Relaxed point defects in CaNaLaRuO6 (Pc)

Each is one defect in a periodic cell, named by the atoms that it adds and removes. Nearby atoms may have rearranged, and its site needn't be the most stable one. Unless it was free, the lattice is the bulk crystal's, which may come from another functional.

One O vacancy (Ca8La8Na8O47Ru8, net moment 18 μB), relaxed in r2SCAN:
79
Lattice="-11.0686 0 0.0934 -5.4875 5.8616 -7.8422 -22.0436 0 -15.5911" pbc="T T T"
O -29.317 5.724 -21.912
O -34.817 5.652 -21.757
Na -27.466 4.481 -21.314
Ca -24.492 4.731 -19.679
Ca -30.465 4.783 -19.517
O -33.34 4.186 -19.329
O -28.253 4.019 -19.154
O -25.909 3.566 -18.027
O -31.296 3.532 -17.665
Ru -21.907 4.442 -17.567
Na -30.193 1.54 -17.4
Ru -27.443 4.304 -17.437
O -23.586 5.365 -17.34
O -22.82 2.735 -17.183
O -28.502 3.085 -16.668
O -26.641 4.76 -15.76
O -21.655 4.643 -15.658
Ca -22.112 1.065 -15.607
La -24.407 4.024 -15.548
O -25.333 1.775 -15.387
Ca -27.581 1.045 -15.294
La -19.421 4.003 -15.302
O -30.945 1.644 -15.217
O -18.141 5.75 -14.362
O -23.789 5.714 -13.98
O -23.097 2.452 -13.947
O -17.647 2.47 -13.946
Na -16.387 4.392 -13.748
Ru -24.751 1.466 -13.588
Ru -19.197 1.418 -13.52
Na -22.027 4.46 -13.451
O -26.362 0.474 -13.203
O -25.598 3.102 -13.066
O -20.133 3.121 -13.082
O -20.732 0.385 -12.942
O -24.226 1.166 -11.767
O -18.572 1.202 -11.735
La -21.972 1.939 -11.663
Ca -13.851 4.862 -11.691
La -16.303 1.887 -11.641
O -16.968 4.237 -11.535
Ca -19.271 4.775 -11.523
O -22.726 4.181 -11.357
O -20.463 3.343 -10.08
O -14.815 3.452 -10.079
O -15.477 0.227 -10.049
O -22.379 0.2 -9.723
Na -19.184 1.458 -9.667
Na -13.561 1.485 -9.707
Ru -16.429 4.454 -9.724
Ru -10.907 4.48 -9.697
O -18.051 5.445 -9.369
O -17.326 2.779 -9.282
O -12.378 5.588 -9.171
O -11.827 2.919 -9.101
O -10.163 4.78 -7.978
O -15.999 4.667 -7.855
Ca -16.494 1.119 -7.759
La -7.936 3.983 -7.834
La -13.693 4.1 -7.78
Ca -10.907 1.125 -7.604
O -14.283 1.75 -7.638
O -19.758 1.689 -7.544
O -12.095 2.52 -6.152
O -6.519 2.455 -6.234
Ru -13.644 1.449 -5.873
Na -10.858 4.381 -5.902
Ru -8.154 1.458 -5.813
O -15.185 0.342 -5.535
O -9.757 0.459 -5.418
O -9.04 3.094 -5.38
O -14.616 3.067 -5.321
La -5.297 1.788 -4.122
O -13.125 1.148 -4.04
O -7.609 1.24 -3.988
La -10.889 1.812 -3.819
O -4.485 0.151 -2.553
O -9.98 0.207 -2.269
Na -2.703 1.454 -1.955
